Relaxed structures from a DFT study of AlCl3 adsorbed on Rh(211)

They can include metastable forms and reference structures, such as a clean host or a free molecule. Learned potentials proposed many of the starting structures, and made any amorphous part.

A slab (AlCl3Rh72), relaxed in rev-vdW-DF2 with the first 36 atoms held:
76
Lattice="10.4379 0 0 -2.0876 10.227 0 0 0 25" pbc="T T F"
Rh 9.394 0.852 6
Rh 7.307 2.557 6
Rh 5.219 4.261 6
Rh 3.131 5.966 6
Rh 1.044 7.67 6
Rh -1.044 9.375 6
Rh 3.479 0 6.778
Rh 1.392 1.704 6.778
Rh -0.696 3.409 6.778
Rh 7.654 5.114 6.778
Rh 5.567 6.818 6.778
Rh 3.479 8.523 6.778
Rh 5.915 0.852 7.556
Rh 3.827 2.557 7.556
Rh 1.74 4.261 7.556
Rh -0.348 5.966 7.556
Rh 8.002 7.67 7.556
Rh 5.915 9.375 7.556
Rh 0 0 8.334
Rh 8.35 1.704 8.334
Rh 6.263 3.409 8.334
Rh 4.175 5.114 8.334
Rh 2.088 6.818 8.334
Rh 0 8.523 8.334
Rh 2.436 0.852 9.112
Rh 0.348 2.557 9.112
Rh 8.698 4.261 9.112
Rh 6.611 5.966 9.112
Rh 4.523 7.67 9.112
Rh 2.436 9.375 9.112
Rh 6.959 0 9.89
Rh 4.871 1.704 9.89
Rh 2.783 3.409 9.89
Rh 0.696 5.114 9.89
Rh -1.392 6.818 9.89
Rh 6.959 8.523 9.89
Rh 9.38 0.841 10.65
Rh 7.298 2.547 10.647
Rh 5.211 4.246 10.65
Rh 3.124 5.95 10.641
Rh -1.058 9.364 10.641
Rh 1.029 7.652 10.657
Rh 1.377 1.683 11.392
Rh 9.722 3.388 11.399
Rh 7.638 5.09 11.399
Rh 5.548 6.799 11.392
Rh 3.445 8.503 11.426
Rh 1.38 10.189 11.426
Rh 5.919 0.858 12.173
Rh 3.821 2.56 12.175
Rh 1.731 4.272 12.186
Rh -0.354 5.959 12.21
Rh 8.015 7.664 12.186
Rh 5.919 9.37 12.175
Rh 0.005 0.003 13.023
Rh 8.35 1.708 13.037
Rh 6.266 3.409 13.037
Rh 4.177 5.118 13.023
Rh 2.095 6.812 13.048
Rh -0.007 8.528 13.048
Rh 2.418 0.862 13.692
Rh 0.335 2.524 13.685
Rh 8.692 4.254 13.698
Rh 6.581 5.947 13.685
Rh 4.536 7.655 13.691
Rh 2.451 9.393 13.796
Rh 4.854 1.713 14.411
Rh 2.761 3.361 14.409
Rh 6.916 8.491 14.409
Rh 4.883 10.212 14.411
Rh 0.685 5.053 14.465
Rh 8.989 6.795 14.465
Al 0.958 7.567 15.304
Cl 2.241 9.143 16.27
Cl 1.653 5.718 16.548
Cl -0.993 7.874 16.549

A slab (AlCl3Rh72), relaxed in rev-vdW-DF2 with the first 36 atoms held:
76
Lattice="10.4379 0 0 -2.0876 10.227 0 0 0 25" pbc="T T F"
Rh 9.394 0.852 6
Rh 7.307 2.557 6
Rh 5.219 4.261 6
Rh 3.131 5.966 6
Rh 1.044 7.67 6
Rh -1.044 9.375 6
Rh 3.479 0 6.778
Rh 1.392 1.704 6.778
Rh -0.696 3.409 6.778
Rh 7.654 5.114 6.778
Rh 5.567 6.818 6.778
Rh 3.479 8.523 6.778
Rh 5.915 0.852 7.556
Rh 3.827 2.557 7.556
Rh 1.74 4.261 7.556
Rh -0.348 5.966 7.556
Rh 8.002 7.67 7.556
Rh 5.915 9.375 7.556
Rh 0 0 8.334
Rh 8.35 1.704 8.334
Rh 6.263 3.409 8.334
Rh 4.175 5.114 8.334
Rh 2.088 6.818 8.334
Rh 0 8.523 8.334
Rh 2.436 0.852 9.112
Rh 0.348 2.557 9.112
Rh 8.698 4.261 9.112
Rh 6.611 5.966 9.112
Rh 4.523 7.67 9.112
Rh 2.436 9.375 9.112
Rh 6.959 0 9.89
Rh 4.871 1.704 9.89
Rh 2.783 3.409 9.89
Rh 0.696 5.114 9.89
Rh -1.392 6.818 9.89
Rh 6.959 8.523 9.89
Rh 7.297 2.546 10.646
Rh 5.21 4.246 10.65
Rh 3.125 5.946 10.634
Rh -1.056 9.366 10.635
Rh 9.376 0.841 10.653
Rh 1.032 7.652 10.653
Rh 1.374 1.682 11.395
Rh 9.722 3.392 11.397
Rh 7.636 5.093 11.404
Rh 5.55 6.799 11.397
Rh 3.446 8.506 11.43
Rh 1.381 10.198 11.414
Rh 5.927 0.849 12.175
Rh 3.821 2.561 12.174
Rh 1.726 4.273 12.193
Rh -0.363 5.967 12.224
Rh 8.014 7.67 12.194
Rh 5.927 9.363 12.196
Rh 10.435 0.003 13.018
Rh 8.352 1.71 13.037
Rh 6.266 3.408 13.035
Rh 4.17 5.115 13.023
Rh 2.109 6.804 13.033
Rh -0.008 8.542 13.018
Rh 2.422 0.863 13.688
Rh 0.336 2.526 13.683
Rh 8.686 4.247 13.698
Rh 6.569 5.933 13.687
Rh 4.534 7.661 13.698
Rh 2.44 9.396 13.796
Rh 4.86 1.71 14.408
Rh 2.757 3.357 14.412
Rh 4.87 10.216 14.416
Rh 0.683 5.037 14.474
Rh 9.042 6.795 14.478
Rh 6.91 8.506 14.455
Al 0.967 7.519 15.172
Cl 1.861 9.21 16.297
Cl 7.992 7.743 16.388
Cl 1.309 5.802 16.675

A slab (AlCl3Rh72), relaxed in rev-vdW-DF2 with the first 36 atoms held:
76
Lattice="10.4379 0 0 -2.0876 10.227 0 0 0 25" pbc="T T F"
Rh 9.394 0.852 6
Rh 7.307 2.557 6
Rh 5.219 4.261 6
Rh 3.131 5.966 6
Rh 1.044 7.67 6
Rh -1.044 9.375 6
Rh 3.479 0 6.778
Rh 1.392 1.704 6.778
Rh -0.696 3.409 6.778
Rh 7.654 5.114 6.778
Rh 5.567 6.818 6.778
Rh 3.479 8.523 6.778
Rh 5.915 0.852 7.556
Rh 3.827 2.557 7.556
Rh 1.74 4.261 7.556
Rh -0.348 5.966 7.556
Rh 8.002 7.67 7.556
Rh 5.915 9.375 7.556
Rh 0 0 8.334
Rh 8.35 1.704 8.334
Rh 6.263 3.409 8.334
Rh 4.175 5.114 8.334
Rh 2.088 6.818 8.334
Rh 0 8.523 8.334
Rh 2.436 0.852 9.112
Rh 0.348 2.557 9.112
Rh 8.698 4.261 9.112
Rh 6.611 5.966 9.112
Rh 4.523 7.67 9.112
Rh 2.436 9.375 9.112
Rh 6.959 0 9.89
Rh 4.871 1.704 9.89
Rh 2.783 3.409 9.89
Rh 0.696 5.114 9.89
Rh -1.392 6.818 9.89
Rh 6.959 8.523 9.89
Rh 7.297 2.532 10.643
Rh 5.213 4.241 10.638
Rh 3.114 5.967 10.627
Rh -1.049 9.367 10.645
Rh 9.386 0.837 10.652
Rh 1.031 7.659 10.656
Rh 1.373 1.682 11.405
Rh 9.723 3.383 11.398
Rh 7.633 5.088 11.399
Rh 5.552 6.8 11.407
Rh 3.474 8.49 11.441
Rh 1.378 10.208 11.4
Rh 5.9 0.865 12.201
Rh 3.813 2.555 12.215
Rh 1.738 4.26 12.187
Rh -0.337 5.957 12.196
Rh 8.018 7.678 12.162
Rh 5.903 9.367 12.193
Rh 4.151 5.116 12.938
Rh 8.343 1.7 13.031
Rh 6.279 3.405 13.033
Rh 2.073 6.825 13.018
Rh 0.004 8.532 13.044
Rh -2.087 10.222 13.041
Rh 2.441 0.838 13.702
Rh 0.308 2.521 13.69
Rh 8.696 4.252 13.695
Rh 6.647 5.952 13.707
Rh 2.429 9.383 13.706
Rh 4.517 7.631 13.8
Rh 2.772 3.387 14.447
Rh 9.024 6.79 14.414
Rh 6.958 8.493 14.414
Rh 4.85 10.189 14.422
Rh 4.899 1.716 14.502
Rh 0.638 5.095 14.454
Al 5.011 4.562 15.174
Cl 4.574 6.535 16.2
Cl 1.651 4.22 16.375
Cl 5.54 2.917 16.597

A slab (AlCl3Rh72), relaxed in rev-vdW-DF2 with the first 36 atoms held:
76
Lattice="10.4379 0 0 -2.0876 10.227 0 0 0 25" pbc="T T F"
Rh 9.394 0.852 6
Rh 7.307 2.557 6
Rh 5.219 4.261 6
Rh 3.131 5.966 6
Rh 1.044 7.67 6
Rh -1.044 9.375 6
Rh 3.479 0 6.778
Rh 1.392 1.704 6.778
Rh -0.696 3.409 6.778
Rh 7.654 5.114 6.778
Rh 5.567 6.818 6.778
Rh 3.479 8.523 6.778
Rh 5.915 0.852 7.556
Rh 3.827 2.557 7.556
Rh 1.74 4.261 7.556
Rh -0.348 5.966 7.556
Rh 8.002 7.67 7.556
Rh 5.915 9.375 7.556
Rh 0 0 8.334
Rh 8.35 1.704 8.334
Rh 6.263 3.409 8.334
Rh 4.175 5.114 8.334
Rh 2.088 6.818 8.334
Rh 0 8.523 8.334
Rh 2.436 0.852 9.112
Rh 0.348 2.557 9.112
Rh 8.698 4.261 9.112
Rh 6.611 5.966 9.112
Rh 4.523 7.67 9.112
Rh 2.436 9.375 9.112
Rh 6.959 0 9.89
Rh 4.871 1.704 9.89
Rh 2.783 3.409 9.89
Rh 0.696 5.114 9.89
Rh -1.392 6.818 9.89
Rh 6.959 8.523 9.89
Rh 9.384 0.841 10.646
Rh 7.304 2.542 10.637
Rh 5.208 4.255 10.638
Rh 3.116 5.953 10.649
Rh -1.05 9.364 10.645
Rh 1.03 7.656 10.653
Rh 1.372 1.682 11.396
Rh 9.717 3.394 11.412
Rh 7.628 5.097 11.449
Rh 5.552 6.79 11.406
Rh 3.46 8.501 11.392
Rh 1.369 10.204 11.398
Rh 5.891 0.86 12.198
Rh 3.823 2.554 12.186
Rh 1.754 4.245 12.2
Rh -0.36 5.948 12.189
Rh 8.008 7.671 12.175
Rh 5.912 9.379 12.166
Rh 8.361 1.692 13.005
Rh 6.249 3.397 12.987
Rh 4.162 5.123 13.01
Rh 2.082 6.818 13.035
Rh -0.002 8.523 13.036
Rh -2.085 10.224 13.031
Rh 2.41 0.835 13.697
Rh 0.35 2.541 13.688
Rh 4.497 7.685 13.68
Rh 2.424 9.351 13.688
Rh 8.703 4.224 13.8
Rh 6.59 6.013 13.79
Rh 4.883 1.647 14.439
Rh 0.683 5.09 14.418
Rh -1.381 6.813 14.419
Rh 6.939 8.549 14.409
Rh 4.851 10.192 14.412
Rh 2.751 3.409 14.453
Al 6.136 3.896 15.355
Cl 8.12 3.369 16.204
Cl 5.915 5.966 16.218
Cl 4.273 2.957 16.455

A slab (AlCl3Rh72), relaxed in rev-vdW-DF2 with the first 36 atoms held:
76
Lattice="10.4379 0 0 -2.0876 10.227 0 0 0 25" pbc="T T F"
Rh 9.394 0.852 6
Rh 7.307 2.557 6
Rh 5.219 4.261 6
Rh 3.131 5.966 6
Rh 1.044 7.67 6
Rh -1.044 9.375 6
Rh 3.479 0 6.778
Rh 1.392 1.704 6.778
Rh -0.696 3.409 6.778
Rh 7.654 5.114 6.778
Rh 5.567 6.818 6.778
Rh 3.479 8.523 6.778
Rh 5.915 0.852 7.556
Rh 3.827 2.557 7.556
Rh 1.74 4.261 7.556
Rh -0.348 5.966 7.556
Rh 8.002 7.67 7.556
Rh 5.915 9.375 7.556
Rh 0 0 8.334
Rh 8.35 1.704 8.334
Rh 6.263 3.409 8.334
Rh 4.175 5.114 8.334
Rh 2.088 6.818 8.334
Rh 0 8.523 8.334
Rh 2.436 0.852 9.112
Rh 0.348 2.557 9.112
Rh 8.698 4.261 9.112
Rh 6.611 5.966 9.112
Rh 4.523 7.67 9.112
Rh 2.436 9.375 9.112
Rh 6.959 0 9.89
Rh 4.871 1.704 9.89
Rh 2.783 3.409 9.89
Rh 0.696 5.114 9.89
Rh -1.392 6.818 9.89
Rh 6.959 8.523 9.89
Rh 9.384 0.84 10.648
Rh 7.296 2.547 10.649
Rh 5.212 4.249 10.649
Rh 3.121 5.954 10.648
Rh 1.037 7.657 10.645
Rh -1.056 9.365 10.645
Rh 1.38 1.675 11.406
Rh 9.723 3.387 11.392
Rh 7.634 5.089 11.395
Rh 5.549 6.795 11.392
Rh 3.453 8.505 11.406
Rh 1.369 10.199 11.453
Rh 5.905 0.848 12.179
Rh 3.825 2.546 12.179
Rh 1.733 4.265 12.171
Rh -0.364 5.97 12.196
Rh 8.01 7.655 12.196
Rh 5.92 9.369 12.171
Rh 10.424 0.004 13.009
Rh 8.345 1.706 13.031
Rh 6.262 3.409 13.037
Rh 4.178 5.109 13.031
Rh 2.095 6.805 13.009
Rh -0.011 8.51 13.032
Rh 0.326 2.561 13.68
Rh 8.688 4.239 13.691
Rh 6.591 5.951 13.691
Rh 4.532 7.649 13.68
Rh 2.408 0.88 13.794
Rh 2.468 9.354 13.794
Rh 4.877 1.711 14.419
Rh 2.763 3.418 14.407
Rh 0.674 5.063 14.411
Rh 6.913 8.491 14.411
Rh 4.884 10.209 14.407
Rh 9.016 6.781 14.463
Al 0.197 8.767 15.438
Cl 1.704 0.557 16.191
Cl 2.289 8.597 16.191
Cl -0.96 7.356 16.782
